Relaxed structures: R-3m Bi(0001) on P6/mmm CoSn(0001)

4 cells of Bi(0001) on 3 of CoSn(0001), with [11-20] along [1-100]; the film is strained by +0.1% and +0.1% in the plane and +0.0% along its normal. The learned potential PET-MAD placed the film on the substrate, for up to three pairs of terminations. DFT then relaxed up to 6 Å on each side of the interface, with the rest of the substrate held and the rest of the film rigid, and the same atoms of each slab alone.

The interface (Bi24Co27Sn27), relaxed in r2SCAN+rVV10:
78
Lattice="0 9.0603 0 -7.8464 -4.5301 0 0 0 36" pbc="T T F"
Sn -5.23 -3.017 6.541
Sn -2.616 -1.507 6.541
Sn -7.846 1.513 6.541
Sn -2.615 1.513 6.541
Sn -5.231 3.023 6.541
Sn 0 3.023 6.541
Sn -5.233 0 8.641
Sn -0.002 0 8.641
Sn -2.618 4.53 8.641
Co -6.541 -2.266 8.678
Co -3.925 -2.262 8.679
Co -2.617 0.002 8.679
Co -6.54 2.268 8.679
Co -3.925 2.264 8.678
Co -1.309 2.268 8.679
Co -5.232 4.532 8.679
Co -0.002 4.532 8.679
Co -1.31 6.794 8.678
Sn -5.23 -3.019 10.759
Sn -2.615 -1.507 10.76
Sn -7.845 1.511 10.759
Sn -2.614 1.511 10.759
Sn -5.23 3.023 10.76
Sn 0.001 3.023 10.76
Co -6.519 2.28 12.821
Co -0.002 4.505 12.823
Co -1.333 6.808 12.818
Co -6.542 -2.268 12.86
Co -3.928 -2.267 12.86
Sn -5.231 0.001 12.858
Co -2.619 0.004 12.857
Sn -0.003 0.003 12.853
Co -3.921 2.272 12.857
Co -1.309 2.266 12.854
Co -5.233 4.534 12.856
Sn -2.619 4.53 12.853
Sn -0.009 6.046 14.811
Sn -2.629 -1.507 14.947
Sn -5.228 3.034 14.948
Sn -2.609 1.515 14.96
Sn -0.01 3.008 14.954
Sn -5.234 6.029 14.965
Co -7.845 0.094 16.907
Co -6.616 2.213 16.906
Co -1.243 6.755 16.922
Co -6.534 -2.253 17.025
Co -3.934 -2.257 17.048
Sn -5.248 0.002 17.045
Co -2.647 -0.006 17.033
Co -3.945 2.253 17.013
Co -1.303 2.263 17.084
Co -5.239 4.522 17.089
Sn -2.613 4.531 17.103
Sn -0.011 9.048 17.113
Bi -7.838 -1.117 19.133
Bi -5.57 2.816 19.139
Bi -2.307 7.35 19.139
Bi -2.632 1.538 19.249
Bi -5.276 6.003 19.284
Bi -0.119 -0.066 21.026
Bi -2.477 4.531 21.08
Bi -7.546 1.42 21.372
Bi -1.953 2.111 23.627
Bi -5.878 -0.172 23.711
Bi -5.875 4.355 23.695
Bi -1.961 6.622 23.709
Bi -4.556 -2.431 25.318
Bi -0.632 -0.166 25.318
Bi -4.556 2.099 25.318
Bi -0.632 4.364 25.318
Bi -7.167 -2.417 27.86
Bi -3.244 -0.152 27.86
Bi -7.167 2.113 27.86
Bi -3.244 4.378 27.86
Bi -5.859 -0.156 29.457
Bi -1.935 2.109 29.457
Bi -5.859 4.374 29.457
Bi -1.935 6.639 29.457

The strained slab of R-3m Bi(0001) alone (Bi24), relaxed in r2SCAN+rVV10:
24
Lattice="0 9.0603 0 -7.8464 -4.5301 0 0 0 23.04" pbc="T T F"
Bi -4.631 -2.527 6.588
Bi -0.708 -0.262 6.588
Bi -4.631 2.003 6.588
Bi -0.707 4.268 6.588
Bi -7.243 -2.521 8.21
Bi -3.319 -0.256 8.209
Bi -7.243 2.009 8.209
Bi -3.319 4.274 8.209
Bi -5.927 -0.238 10.699
Bi -2.004 2.027 10.699
Bi -5.926 4.292 10.699
Bi -2.003 6.557 10.699
Bi -4.615 -2.497 12.304
Bi -0.691 -0.231 12.304
Bi -4.615 2.034 12.304
Bi -0.691 4.299 12.304
Bi -7.226 -2.482 14.846
Bi -3.303 -0.217 14.846
Bi -7.226 2.048 14.846
Bi -3.303 4.313 14.846
Bi -5.918 -0.221 16.443
Bi -1.994 2.044 16.443
Bi -5.918 4.309 16.443
Bi -1.994 6.574 16.443

The interface (Bi24Co27Sn27), relaxed in r2SCAN+rVV10:
78
Lattice="0 9.0603 0 -7.8464 -4.5301 0 0 0 38.4" pbc="T T F"
Sn -5.23 3.019 7.033
Sn 0.001 3.019 7.033
Sn -2.615 7.549 7.033
Sn -5.23 0 8.806
Sn 0.001 0 8.806
Sn -2.615 4.53 8.806
Co -6.473 -2.304 9.021
Co -3.99 -2.303 9.021
Co -2.615 0.074 9.021
Co -6.606 2.228 9.021
Co -3.857 2.226 9.021
Co -1.375 2.228 9.021
Co -5.231 4.604 9.021
Co 0 4.604 9.021
Co -1.242 6.756 9.021
Sn -7.846 -1.509 11.032
Sn -2.615 -1.509 11.032
Sn -5.23 3.022 11.032
Sn -5.23 -3.019 11.125
Sn -2.615 1.511 11.125
Sn 0.001 6.041 11.125
Co -6.539 -2.265 13.163
Co -3.923 -2.265 13.163
Sn -5.231 0 13.163
Co -2.615 0 13.163
Sn 0 0 13.163
Co -6.539 2.265 13.163
Co -3.923 2.265 13.163
Co -1.308 2.265 13.163
Co -5.231 4.53 13.163
Sn -2.615 4.53 13.163
Co 0 4.53 13.163
Co -1.308 6.795 13.163
Sn -7.842 -1.498 15.2
Sn -5.239 3.025 15.2
Sn -2.614 7.547 15.2
Sn -5.233 -3.016 15.293
Sn -2.617 1.514 15.301
Sn -0.001 6.045 15.296
Co -6.613 -2.203 17.303
Co -3.843 -2.218 17.306
Co -2.614 -0.105 17.305
Co -6.468 2.318 17.321
Co -4.024 2.324 17.304
Co -1.214 2.337 17.3
Co -5.241 4.447 17.306
Co -0.001 4.456 17.323
Co -1.383 6.84 17.318
Sn -5.232 0.012 17.526
Sn -0.005 0.01 17.52
Sn -2.62 4.537 17.521
Sn -2.603 1.521 19.177
Sn -5.236 -3.004 19.26
Sn -0.003 6.062 19.301
Bi -6.622 -0.771 21.478
Bi -6.553 3.872 21.453
Bi -2.715 6.116 21.493
Bi -2.725 1.509 22.078
Bi -5.562 1.569 23.225
Bi -1.306 3.983 23.208
Bi -1.203 8.193 23.24
Bi -5.266 -2.943 23.277
Bi -4.005 -0.712 25.638
Bi -0.075 1.571 25.636
Bi -3.997 3.835 25.631
Bi -0.074 6.095 25.689
Bi -6.603 -0.684 27.271
Bi -2.68 1.581 27.271
Bi -6.603 3.846 27.271
Bi -2.68 6.112 27.271
Bi -5.291 -2.934 29.813
Bi -1.368 -0.669 29.813
Bi -5.291 1.596 29.813
Bi -1.368 3.861 29.813
Bi -3.983 -0.673 31.41
Bi -0.059 1.592 31.41
Bi -3.983 3.857 31.41
Bi -0.059 6.122 31.41

The interface (Bi24Co27Sn27), relaxed in r2SCAN+rVV10:
78
Lattice="0 9.0603 0 -7.8464 -4.5301 0 0 0 38.4" pbc="T T F"
Sn -5.235 0.007 7.626
Sn -0.004 0.007 7.626
Sn -2.619 4.537 7.626
Co -6.534 -2.261 7.916
Co -3.93 -2.26 7.916
Co -2.622 -0.001 7.917
Co -6.545 2.27 7.916
Co -3.918 2.269 7.916
Co -1.314 2.27 7.916
Co -5.238 4.529 7.917
Co -0.007 4.529 7.917
Co -1.303 6.799 7.916
Sn -5.23 -3.02 9.928
Sn -2.615 -1.509 9.928
Sn -2.615 1.51 9.928
Sn -5.23 3.021 9.928
Sn 0.001 3.021 9.928
Sn 0.001 6.04 9.928
Co -6.539 -2.265 12.015
Co -3.923 -2.265 12.015
Sn -5.231 0 12.015
Co -2.615 0 12.015
Sn 0 0 12.015
Co -6.539 2.265 12.015
Co -3.923 2.265 12.015
Co -1.308 2.265 12.015
Co -5.231 4.53 12.015
Sn -2.615 4.53 12.015
Co 0 4.53 12.015
Co -1.308 6.795 12.015
Sn -2.603 1.517 14.102
Sn -5.233 3.035 14.103
Sn -0.013 3.016 14.106
Sn -5.23 6.028 14.104
Sn -0.009 6.046 14.105
Sn -2.606 7.547 14.102
Co -2.624 0.003 16.149
Co -3.927 2.26 16.148
Sn -7.846 -4.528 16.235
Co -6.537 -2.257 16.155
Co -3.926 -2.256 16.152
Co -7.839 0.003 16.158
Sn -5.235 0.003 16.172
Co -6.537 2.263 16.154
Co -1.306 2.263 16.23
Co -5.233 4.533 16.228
Sn -2.614 4.532 16.235
Co -1.307 6.803 16.23
Sn -5.231 -2.963 18.282
Sn -7.804 -1.48 18.293
Sn -2.663 -1.473 18.278
Sn -7.803 1.494 18.291
Sn -2.664 1.485 18.279
Sn -5.234 2.972 18.28
Bi -5.329 0.049 21.041
Bi -1.438 2.357 21.119
Bi -5.322 4.57 21.127
Bi -1.463 6.753 21.132
Bi -0.147 0.036 22.63
Bi -4.088 -2.137 22.778
Bi -7.825 0.048 22.79
Bi -4.062 2.262 22.783
Bi -6.662 -2.217 25.113
Bi -2.744 0.04 25.107
Bi -6.664 2.301 25.108
Bi -2.748 4.564 25.124
Bi -5.344 0.063 26.74
Bi -1.421 2.328 26.74
Bi -5.344 4.593 26.74
Bi -1.421 6.858 26.74
Bi -4.032 -2.188 29.282
Bi -0.109 0.077 29.282
Bi -4.032 2.342 29.282
Bi -0.109 4.607 29.282
Bi -6.647 -2.192 30.879
Bi -2.724 0.073 30.879
Bi -6.647 2.338 30.879
Bi -2.724 4.603 30.879
